Relaxed structures: Sc10Ga3Sb3

One point defect at a time was put into Sc10Ga3Sb3: Sc vacancy (next to 3 Ga, 3 Sb and 8 Sc); Sb vacancy; Sc-on-Sb antisite. The perfect cell has 32 atoms. Its lattice was held, and the atoms relaxed.

Sc10Ga3Sb3 (P-62m), relaxed in r2SCAN:
{"group": "P-62m", "cell": {"a": 8.205, "c": 6.009}, "sites": [["Ga", "3f", 0, 0.6085, 0], ["Sb", "3g", 0, 0.3977, 0.5], ["Sc", "3f", 0, 0.2393, 0], ["Sc", "3g", 0, 0.7636, 0.5], ["Sc", "4h", "1/3", "2/3", 0.238]]}

Sc10Ga3Sb3 (P-62m), relaxed in PBEsol:
{"group": "P-62m", "cell": {"a": 8.14, "c": 5.916}, "sites": [["Ga", "3f", 0, 0.6073, 0], ["Sb", "3g", 0, 0.3984, 0.5], ["Sc", "3f", 0, 0.2384, 0], ["Sc", "3g", 0, 0.764, 0.5], ["Sc", "4h", "1/3", "2/3", 0.2392]]}

A neutral Sc vacancy (next to 3 Ga, 3 Sb and 8 Sc) in Sc10Ga3Sb3 (P-62m), 32-atom cell, relaxed in r2SCAN:
{"group": "P3", "cell": {"a": 8.205, "c": 12.017}, "sites": [["Ga", "3d", 0.0012, 0.6077, 0.4998], ["Ga", "3d", 0.3935, 0.3849, 0.9993], ["Sb", "3d", 0.002, 0.4007, 0.2458], ["Sb", "3d", 0.0043, 0.4013, 0.7523], ["Sc", "1b", "1/3", "2/3", 0.3742], ["Sc", "1b", "1/3", "2/3", 0.6191], ["Sc", "1b", "1/3", "2/3", 0.9019], ["Sc", "1c", "2/3", "1/3", 0.116], ["Sc", "1c", "2/3", "1/3", 0.3818], ["Sc", "1c", "2/3", "1/3", 0.619], ["Sc", "1c", "2/3", "1/3", 0.8806], ["Sc", "3d", 0.2372, 0.2358, 0.7532], ["Sc", "3d", 0.2389, 0.2373, 0.2453], ["Sc", "3d", 0.2401, 0.0001, 0.4992], ["Sc", "3d", 0.2409, 0.0005, 0.0011]]}

A neutral Sc vacancy (next to 3 Ga, 3 Sb and 8 Sc) in Sc10Ga3Sb3 (P-62m), 32-atom cell, relaxed in PBEsol:
{"group": "P3", "cell": {"a": 8.14, "c": 11.833}, "sites": [["Ga", "3d", 0.0011, 0.6065, 0.4996], ["Ga", "3d", 0.395, 0.3872, 0.0007], ["Sb", "3d", 0.0043, 0.4021, 0.7529], ["Sb", "3d", 0.0048, 0.4036, 0.2439], ["Sc", "1b", "1/3", "2/3", 0.3738], ["Sc", "1b", "1/3", "2/3", 0.6199], ["Sc", "1b", "1/3", "2/3", 0.9005], ["Sc", "1c", "2/3", "1/3", 0.1177], ["Sc", "1c", "2/3", "1/3", 0.3804], ["Sc", "1c", "2/3", "1/3", 0.6198], ["Sc", "1c", "2/3", "1/3", 0.8802], ["Sc", "3d", 0.0001, 0.2394, 0.4993], ["Sc", "3d", 0.2367, 0.2354, 0.7527], ["Sc", "3d", 0.2383, 0.2355, 0.2462], ["Sc", "3d", 0.2386, 0.0006, 0.0008]]}

A neutral Sb vacancy in Sc10Ga3Sb3 (P-62m), 32-atom cell, relaxed in r2SCAN:
{"group": "Amm2", "cell": {"a": 12.017, "b": 14.212, "c": 8.205}, "sites": [["Ga", "4c", 0.2528, 0, 0.6064], ["Ga", "8f", 0.2518, 0.1963, 0.1951], ["Sb", "2a", 0, 0, 0.3985], ["Sb", "4d", 0, 0.1986, 0.8012], ["Sb", "4e", 0.5, 0.1981, 0.8036], ["Sc", "2a", 0, 0, 0.7631], ["Sc", "2b", 0.5, 0, 0.758], ["Sc", "4c", 0.2426, 0, 0.2407], ["Sc", "4d", 0, 0.1187, 0.1187], ["Sc", "4e", 0.5, 0.1158, 0.1279], ["Sc", "8f", 0.1324, 0.1682, 0.5011], ["Sc", "8f", 0.2521, 0.1196, 0.8809], ["Sc", "8f", 0.3709, 0.1619, 0.4942]]}

A neutral Sb vacancy in Sc10Ga3Sb3 (P-62m), 32-atom cell, relaxed in PBEsol:
{"group": "Amm2", "cell": {"a": 11.833, "b": 14.099, "c": 8.14}, "sites": [["Ga", "4c", 0.2502, 0, 0.6061], ["Ga", "8f", 0.2528, 0.1972, 0.1953], ["Sb", "2a", 0, 0, 0.3996], ["Sb", "4d", 0, 0.1989, 0.8007], ["Sb", "4e", 0.5, 0.1991, 0.8033], ["Sc", "2a", 0, 0, 0.7637], ["Sc", "2b", 0.5, 0, 0.7627], ["Sc", "4c", 0.2434, 0, 0.239], ["Sc", "4d", 0, 0.1184, 0.1187], ["Sc", "4e", 0.5, 0.1157, 0.1269], ["Sc", "8f", 0.1321, 0.1687, 0.5008], ["Sc", "8f", 0.2521, 0.1192, 0.8813], ["Sc", "8f", 0.3719, 0.1597, 0.4941]]}

A neutral Sc-on-Sb antisite in Sc10Ga3Sb3 (P-62m), 32-atom cell, relaxed in r2SCAN:
{"group": "Amm2", "cell": {"a": 12.017, "b": 14.212, "c": 8.205}, "sites": [["Ga", "4c", 0.2681, 0, 0.5994], ["Ga", "8f", 0.2451, 0.1957, 0.1943], ["Sb", "2a", 0, 0, 0.3938], ["Sb", "4d", 0, 0.1989, 0.7983], ["Sb", "4e", 0.5, 0.1961, 0.8033], ["Sc", "2a", 0, 0, 0.7596], ["Sc", "2b", 0.5, 0, 0.4305], ["Sc", "2b", 0.5, 0, 0.7824], ["Sc", "4c", 0.2514, 0, 0.2345], ["Sc", "4d", 0, 0.1186, 0.1156], ["Sc", "4e", 0.5, 0.1164, 0.1307], ["Sc", "8f", 0.1312, 0.1639, 0.4973], ["Sc", "8f", 0.2492, 0.1199, 0.8772], ["Sc", "8f", 0.3689, 0.1759, 0.4988]]}

A neutral Sc-on-Sb antisite in Sc10Ga3Sb3 (P-62m), 32-atom cell, relaxed in PBEsol:
{"group": "Amm2", "cell": {"a": 11.833, "b": 14.099, "c": 8.14}, "sites": [["Ga", "4c", 0.2666, 0, 0.5992], ["Ga", "8f", 0.2456, 0.1961, 0.1954], ["Sb", "2a", 0, 0, 0.3947], ["Sb", "4d", 0, 0.1995, 0.7989], ["Sb", "4e", 0.5, 0.197, 0.8026], ["Sc", "2a", 0, 0, 0.7598], ["Sc", "2b", 0.5, 0, 0.426], ["Sc", "2b", 0.5, 0, 0.7783], ["Sc", "4c", 0.2497, 0, 0.2341], ["Sc", "4d", 0, 0.1183, 0.1159], ["Sc", "4e", 0.5, 0.1164, 0.128], ["Sc", "8f", 0.1305, 0.164, 0.4982], ["Sc", "8f", 0.2494, 0.1195, 0.8779], ["Sc", "8f", 0.3693, 0.1751, 0.4994]]}
